Relaxed structures from a DFT study of these cases:
- solid Ti(C9H18N2O)2 (C9H18N2O has SMILES CC1(C)C[N-]CCOCC[N-]C1); molecular crystal, 4 formula units per primitive cell, hypothetical packing copied from the Zr analogue
- gaseous Ti(C9H18N2O)2 (C9H18N2O has SMILES CC1(C)C[N-]CCOCC[N-]C1); 4 formula units per primitive cell, hypothetical packing copied from the Zr analogue

They can include metastable forms, forms that only their symmetry keeps from distorting, and reference structures, such as a clean host or a free molecule. Many lattices were held, and may come from another functional.

The crystal (Ti(C9H18N2O)2), relaxed in rev-vdW-DF2 with the lattice free:
{"group": "P2_1/c", "cell": {"a": 10.276, "b": 11.064, "c": 16.973, "beta": 90.07}, "sites": [["C", "4e", 0.0137, 0.0096, 0.6306], ["C", "4e", 0.0572, 0.0679, 0.7077], ["C", "4e", 0.0695, 0.6663, 0.6881], ["C", "4e", 0.0848, 0.6793, 0.9395], ["C", "4e", 0.1044, 0.5976, 0.4463], ["C", "4e", 0.1722, 0.7122, 0.4159], ["C", "4e", 0.1819, 0.699, 0.3259], ["C", "4e", 0.2117, 0.7085, 0.6995], ["C", "4e", 0.2181, 0.2046, 0.4565], ["C", "4e", 0.2496, 0.1309, 0.1955], ["C", "4e", 0.307, 0.7206, 0.4543], ["C", "4e", 0.3099, 0.2265, 0.3175], ["C", "4e", 0.3413, 0.2158, 0.406], ["C", "4e", 0.3854, 0.086, 0.1694], ["C", "4e", 0.4112, 0.1668, 0.9299], ["C", "4e", 0.4372, 0.1102, 0.4223], ["C", "4e", 0.4581, 0.5023, 0.2366], ["C", "4e", 0.4778, 0.0567, 0.6563], ["H", "4e", 0.0015, 0.2369, 0.7955], ["H", "4e", 0.0036, 0.0876, 0.3593], ["H", "4e", 0.009, 0.5845, 0.4175], ["H", "4e", 0.0175, 0.208, 0.5698], ["H", "4e", 0.0504, 0.6407, 0.6263], ["H", "4e", 0.0809, 0.6854, 0.3038], ["H", "4e", 0.0822, 0.1638, 0.698], ["H", "4e", 0.0882, 0.6035, 0.5104], ["H", "4e", 0.0937, 0.0171, 0.5868], ["H", "4e", 0.0954, 0.6663, 0.0042], ["H", "4e", 0.1427, 0.0216, 0.7334], ["H", "4e", 0.1483, 0.2226, 0.9421], ["H", "4e", 0.164, 0.5164, 0.4352], ["H", "4e", 0.1691, 0.1169, 0.4491], ["H", "4e", 0.1739, 0.0729, 0.1691], ["H", "4e", 0.2221, 0.6994, 0.1736], ["H", "4e", 0.2329, 0.6119, 0.3143], ["H", "4e", 0.2354, 0.223, 0.1706], ["H", "4e", 0.2442, 0.2137, 0.5194], ["H", "4e", 0.2546, 0.1876, 0.8096], ["H", "4e", 0.2773, 0.649, 0.6657], ["H", "4e", 0.2977, 0.7159, 0.519], ["H", "4e", 0.3454, 0.0884, 0.9244], ["H", "4e", 0.3574, 0.6943, 0.94], ["H", "4e", 0.3684, 0.6441, 0.4353], ["H", "4e", 0.3776, 0.0397, 0.77], ["H", "4e", 0.3835, 0.0539, 0.1077], ["H", "4e", 0.3873, 0.0464, 0.6208], ["H", "4e", 0.4046, 0.2409, 0.287], ["H", "4e", 0.4372, 0.5999, 0.23], ["H", "4e", 0.4433, 0.1719, 0.9917], ["H", "4e", 0.4434, 0.0979, 0.4872], ["H", "4e", 0.4599, 0.1574, 0.1739], ["H", "4e", 0.4647, 0.6414, 0.0961], ["H", "4e", 0.4937, 0.1545, 0.6651], ["H", "4e", 0.4972, 0.1499, 0.8927], ["N", "4e", 0.1065, 0.5659, 0.8975], ["N", "4e", 0.2362, 0.1282, 0.2809], ["N", "4e", 0.248, 0.7046, 0.7824], ["N", "4e", 0.4089, 0.5046, 0.8831], ["O", "4e", 0.051, 0.5617, 0.738], ["O", "4e", 0.4213, 0.513, 0.7204], ["Ti", "4e", 0.2493, 0.5375, 0.8246]]}

A free molecule (18 C, 36 H, 4 N, 2 O and 1 Ti atoms), relaxed in rev-vdW-DF2:
61
pbc="F F F"
H -2.274 -0.097 -3.29
H -0.749 -0.501 -2.449
H -0.705 0.364 -4.003
H -1.199 2.788 -4.186
H -2.046 3.633 -2.863
H -2.856 2.312 -3.748
H 3.17 -3.87 0.746
H 4.475 -2.653 0.698
H 3.854 -3.349 -0.817
H 3.992 -0.266 0.054
H 2.478 0.137 -0.809
H 3.648 -0.985 -1.542
H -2.618 0.193 1.883
H -3.711 1.299 1.025
H -2.32 2.643 -0.745
H -3.303 1.386 -1.516
H 0.757 1.994 -2.809
H 0.005 3.22 -1.77
H 1.679 -2.507 1.953
H 2.981 -1.318 2.122
H 1.693 -2.511 -1.807
H 1.153 -3.464 -0.412
H -2.195 3.196 1.316
H -2.191 2.357 2.892
H -0.425 3.738 0.498
H 0.729 3.717 1.874
H -0.133 -2.705 3.071
H -1.351 -1.61 3.782
H -2.29 -3.388 1.067
H -0.512 -3.541 1.267
H 1.85 3.251 -0.366
H 2.032 1.911 0.798
H -0.084 0.377 3.207
H 1.136 -0.756 3.827
H -1.043 -3.421 -1.154
H -1.977 -1.923 -0.9
N -1.976 0.658 -0.051
N 0.662 1.508 -0.743
N 1.097 -0.472 1.706
N 0.097 -1.668 -0.687
O -0.508 2.035 1.697
O -1.292 -1.655 1.694
C -1.259 0.263 -3.054
C -1.891 2.651 -3.34
C 3.564 -3.004 0.188
C 3.191 -0.671 -0.588
C -2.641 1.042 1.182
C -2.279 1.598 -1.131
C 0.084 2.124 -1.931
C 2.068 -1.553 1.529
C 1.341 -2.425 -0.755
C -1.93 2.254 1.823
C -1.326 1.623 -2.345
C 2.523 -1.876 0.09
C 0.258 3.099 1.087
C -0.613 -1.718 2.967
C -1.322 -2.875 0.917
C 1.301 2.45 0.172
C 0.427 -0.574 2.991
C -1.101 -2.493 -0.549
Ti -0.125 0.026 0.235
